Relaxed structures: I4/mmm In(110) on C2/m Ni3Sn4(100)

8 cells of In(110) on 4 of Ni3Sn4(100), with [1-1-1] along [011]; the film is strained by −0.9% and −4.0% in the plane and +5.4% along its normal. The learned potential PET-MAD placed the film on the substrate, for up to three pairs of terminations. DFT then relaxed up to 6 Å on each side of the interface, with the rest of the substrate held and the rest of the film rigid, and the same atoms of each slab alone.

The interface (In40Ni24Sn32), relaxed in r2SCAN+rVV10:
96
Lattice="4.0406 5.2005 0 -8.0812 10.401 0 0 0 35.84" pbc="T T F"
Sn -2.023 5.794 6.907
Sn 2.018 5.794 6.907
Sn -6.063 10.994 6.907
Sn -2.023 10.994 6.907
Sn -0.004 3.583 7.841
Sn -4.044 8.783 7.841
Sn -0.004 8.783 7.841
Sn -4.044 13.984 7.841
Ni -0.004 1.033 8.625
Ni -4.044 6.234 8.625
Ni -0.004 6.234 8.625
Ni -4.044 11.434 8.625
Ni -2.021 4.712 9.358
Ni 2.02 4.712 9.358
Ni -6.061 9.912 9.358
Ni -2.021 9.912 9.358
Sn -2.023 7.347 9.805
Sn 2.018 7.347 9.805
Sn -6.064 12.547 9.805
Sn -2.023 12.547 9.805
Sn -0.001 4.986 10.974
Sn -4.042 10.187 10.974
Sn -0.001 10.187 10.974
Sn -4.042 15.387 10.974
Ni -2.021 3.622 11.851
Ni 2.019 3.622 11.851
Ni -6.062 8.822 11.851
Ni -2.021 8.822 11.851
Sn -0.001 2.221 12.692
Sn -4.041 7.419 12.693
Sn -0.01 7.412 12.691
Sn -4.033 12.626 12.695
Sn -2.059 5.137 13.838
Sn 2.024 5.157 13.821
Sn -2.015 10.335 13.841
Sn -6.039 10.361 13.835
Ni 2.027 2.617 14.388
Ni -2.023 7.738 14.396
Ni 1.994 7.753 14.389
Ni -2.002 12.972 14.386
Ni 0.025 1.094 15.106
Ni -0.04 6.241 15.138
Ni -4.014 11.492 15.101
Ni -4.055 6.234 15.156
Sn -0.053 3.718 15.701
Sn -4.023 8.857 15.695
Sn -0.015 8.856 15.728
Sn -3.996 14.139 15.739
Sn 2 6.448 16.719
Sn -2.091 6.483 16.844
Sn -1.987 11.719 16.825
Sn -6.001 11.906 16.765
Ni -4.066 10.495 17.538
Ni 0.092 0.212 17.686
Ni 0.011 5.2 17.815
Ni -0.058 10.246 17.814
In -6.044 9.076 18.436
In -0.261 2.648 18.72
In 2.307 4.043 18.778
In -2.38 9.092 18.776
In 0.237 7.696 18.872
In -2.038 4.912 19.502
In -4.584 6.782 19.693
In -4.434 11.743 19.688
In -7.597 10.713 20.512
In 0.491 5.526 21.189
In -2.178 7.407 21.616
In -1.267 2.561 21.742
In -4.998 9.293 21.671
In 0.049 9.595 21.812
In -5.334 13.727 21.823
In -2.544 11.549 21.946
In 0.711 2.881 24.146
In -1.815 4.831 24.146
In 2.731 5.481 24.146
In -4.34 6.781 24.146
In 0.206 7.431 24.146
In -2.32 9.382 24.146
In -4.845 11.332 24.146
In -2.825 13.932 24.146
In -1.564 2.55 26.566
In 0.457 5.151 26.566
In -2.069 7.101 26.566
In -4.594 9.051 26.566
In -0.049 9.701 26.566
In -7.12 11.001 26.566
In -2.574 11.651 26.566
In -5.099 13.601 26.566
In 0.709 2.879 28.994
In -1.816 4.829 28.994
In 2.729 5.479 28.994
In -4.342 6.779 28.994
In 0.204 7.429 28.994
In -2.321 9.379 28.994
In -4.847 11.329 28.994
In -2.826 13.93 28.994

The strained slab of I4/mmm In(110) alone (In40), relaxed in r2SCAN+rVV10:
40
Lattice="4.0406 5.2005 0 -8.0812 10.401 0 0 0 23.04" pbc="T T F"
In 0.695 2.918 6.674
In -1.83 4.868 6.674
In 2.716 5.519 6.674
In -4.355 6.819 6.674
In 0.19 7.469 6.674
In -2.335 9.419 6.674
In -4.861 11.369 6.674
In -2.84 13.969 6.674
In -1.577 2.592 9.102
In 0.443 5.192 9.102
In -2.082 7.142 9.102
In -4.608 9.093 9.102
In -0.062 9.743 9.102
In -7.133 11.043 9.102
In -2.587 11.693 9.102
In -5.113 13.643 9.102
In 0.699 2.918 11.519
In -1.827 4.869 11.519
In 2.719 5.519 11.519
In -4.352 6.819 11.519
In 0.193 7.469 11.519
In -2.332 9.419 11.519
In -4.857 11.369 11.519
In -2.837 13.969 11.519
In -1.576 2.588 13.938
In 0.444 5.188 13.938
In -2.081 7.138 13.938
In -4.606 9.088 13.938
In -0.061 9.738 13.938
In -7.132 11.039 13.938
In -2.586 11.689 13.938
In -5.111 13.639 13.938
In 0.697 2.916 16.366
In -1.828 4.866 16.366
In 2.717 5.516 16.366
In -4.354 6.816 16.366
In 0.192 7.466 16.366
In -2.334 9.417 16.366
In -4.859 11.367 16.366
In -2.839 13.967 16.366

The interface (In40Ni24Sn32), relaxed in r2SCAN+rVV10:
96
Lattice="4.0406 5.2005 0 -8.0812 10.401 0 0 0 35.84" pbc="T T F"
Sn -2.022 3.26 6.66
Sn 2.019 3.26 6.66
Sn -6.062 8.461 6.66
Sn -2.022 8.461 6.66
Ni -0.002 2.052 7.577
Ni -4.043 7.253 7.577
Ni -0.002 7.253 7.577
Ni -4.043 12.453 7.577
Sn -2.021 5.788 8.242
Sn 2.02 5.788 8.242
Sn -6.061 10.989 8.242
Sn -2.021 10.989 8.242
Sn -0.001 3.597 9.457
Sn -4.042 8.798 9.457
Sn -0.001 8.798 9.457
Sn -4.042 13.998 9.457
Ni -0.002 0.982 10.002
Ni -4.043 6.183 10.002
Ni -0.002 6.183 10.002
Ni -4.043 11.383 10.002
Ni -2.021 4.711 10.771
Ni 2.02 4.711 10.771
Ni -6.062 9.911 10.771
Ni -2.021 9.911 10.771
Sn -2.023 7.305 11.286
Sn 2.017 7.305 11.286
Sn -6.064 12.505 11.286
Sn -2.023 12.505 11.286
Sn 0.004 5.03 12.452
Sn -4.044 10.23 12.454
Sn 0 10.233 12.451
Sn -4.04 15.432 12.457
Ni -2.013 3.621 13.292
Ni 2.023 3.626 13.312
Ni -6.066 8.821 13.305
Ni -2.015 8.818 13.289
Sn 0.011 2.233 14.141
Sn -4.037 7.444 14.133
Sn 0.018 7.434 14.134
Sn -4.043 12.632 14.138
Sn -1.993 5.125 15.309
Sn -2.008 10.31 15.309
Sn 2.042 5.122 15.36
Sn -6.063 10.299 15.355
Ni -2.013 7.748 15.801
Ni 2.049 7.748 15.803
Ni -6.06 12.949 15.822
Ni -2.005 12.917 15.805
Ni 0.006 1.048 16.541
Ni -4.018 6.245 16.497
Ni 0.007 6.258 16.526
Ni -4.032 11.426 16.509
Sn -0.013 3.679 17.203
Sn -4.035 8.851 17.239
Sn 0.016 8.87 17.165
Sn -4.005 14.025 17.203
In -6.032 11.86 18.241
In -2.042 6.509 18.259
In 1.892 6.621 18.325
In -2.072 11.626 18.252
In -1.212 9.221 19.831
In -5.35 8.719 19.927
In -4.191 15.339 19.858
In -0.972 3.841 19.96
In -5.232 11.617 21.018
In -1.721 6.472 21.304
In 1.369 5.104 21.574
In 0.888 8.146 21.733
In -4.743 6.209 21.923
In -3.278 9.31 21.974
In 0.225 2.076 22.12
In -3.235 13.481 22.195
In 0.185 4.536 24.378
In -2.341 6.486 24.378
In 2.205 7.136 24.378
In -4.866 8.437 24.378
In -0.32 9.087 24.378
In -7.391 10.387 24.378
In -2.846 11.037 24.378
In -5.371 12.987 24.378
In 0.436 2.255 26.797
In -2.09 4.205 26.797
In 2.456 4.856 26.797
In -4.615 6.156 26.797
In -0.069 6.806 26.797
In -2.595 8.756 26.797
In -5.12 10.706 26.797
In -3.1 13.306 26.797
In 0.183 4.534 29.226
In -2.342 6.484 29.226
In 2.203 7.134 29.226
In -4.868 8.434 29.226
In -0.322 9.084 29.226
In -7.393 10.384 29.226
In -2.847 11.034 29.226
In -5.373 12.985 29.226

The interface (In40Ni24Sn32), relaxed in r2SCAN+rVV10:
96
Lattice="4.0406 5.2005 0 -8.0812 10.401 0 0 0 35.84" pbc="T T F"
Sn -0.003 3.753 6.625
Sn -4.043 8.953 6.625
Sn -0.003 8.953 6.625
Sn -4.043 14.154 6.625
Ni 0 1.063 7.409
Ni -4.041 6.263 7.409
Ni 0 6.264 7.409
Ni -4.041 11.464 7.409
Ni -2.022 4.776 8.081
Ni 2.018 4.776 8.081
Ni -6.063 9.976 8.081
Ni -2.022 9.976 8.081
Sn -2.022 7.406 8.377
Sn 2.018 7.406 8.377
Sn -6.063 12.607 8.377
Sn -2.022 12.607 8.377
Sn -0.001 4.99 9.695
Sn -4.041 10.19 9.695
Sn -0.001 10.19 9.695
Sn -4.041 15.391 9.695
Ni -2.02 3.611 10.529
Ni 2.02 3.611 10.529
Ni -6.061 8.811 10.529
Ni -2.02 8.811 10.529
Sn 0 2.22 11.336
Sn -4.041 7.42 11.336
Sn 0 7.421 11.336
Sn -4.041 12.621 11.336
Sn -2.036 5.154 12.532
Sn 2.022 5.153 12.519
Sn -6.046 10.341 12.531
Sn -2.018 10.344 12.54
Ni -2.021 7.743 13.029
Ni 2.02 7.75 13.017
Ni -6.061 12.933 12.996
Ni -2.018 12.927 13.016
Ni 0.012 1.062 13.821
Ni -0.007 6.278 13.832
Ni -4.046 6.268 13.869
Ni -4.034 11.458 13.857
Sn 0.009 3.649 14.307
Sn -4.045 8.845 14.338
Sn -4.043 14.034 14.301
Sn -0.004 8.864 14.354
Sn -2.024 6.606 15.546
Sn 2.031 6.63 15.485
Sn -6.065 11.801 15.519
Sn -2.018 11.799 15.569
Ni 0.016 5.197 16.226
Ni 4.013 5.174 16.228
Ni -4.012 5.171 16.339
Ni -4.062 10.373 16.297
Sn 1.993 3.847 17.131
Sn -6.12 9.072 17.141
Sn -2.022 9.075 17.163
Sn -1.95 3.889 17.27
In 0.282 6.541 18.364
In -0.313 1.032 18.488
In -3.956 6.229 18.653
In -4.067 11.133 18.721
In 1.836 2.531 19.783
In -6.245 8.145 19.86
In -1.716 8.114 19.9
In -1.06 4.044 20.111
In 1.846 5.453 20.702
In -2.487 10.647 21.392
In -3.973 7.39 21.689
In 0.481 9.483 21.658
In -5.575 10.479 21.781
In -4.303 13.794 21.864
In -0.117 1.95 22.151
In -0.565 6.444 22.154
In -0.238 4.267 24.342
In -2.764 6.217 24.342
In 1.782 6.867 24.342
In -5.289 8.167 24.342
In -0.743 8.817 24.342
In -7.814 10.117 24.342
In -3.269 10.767 24.342
In -5.794 12.717 24.342
In 0.013 1.986 26.761
In -2.513 3.936 26.761
In 2.033 4.586 26.761
In -0.493 6.536 26.761
In -3.018 8.486 26.761
In -5.543 10.437 26.761
In -0.998 11.087 26.761
In -3.523 13.037 26.761
In -0.24 4.264 29.189
In -2.765 6.214 29.189
In 1.78 6.864 29.189
In -5.291 8.165 29.189
In -0.745 8.815 29.189
In -7.816 10.115 29.189
In -3.27 10.765 29.189
In -5.796 12.715 29.189
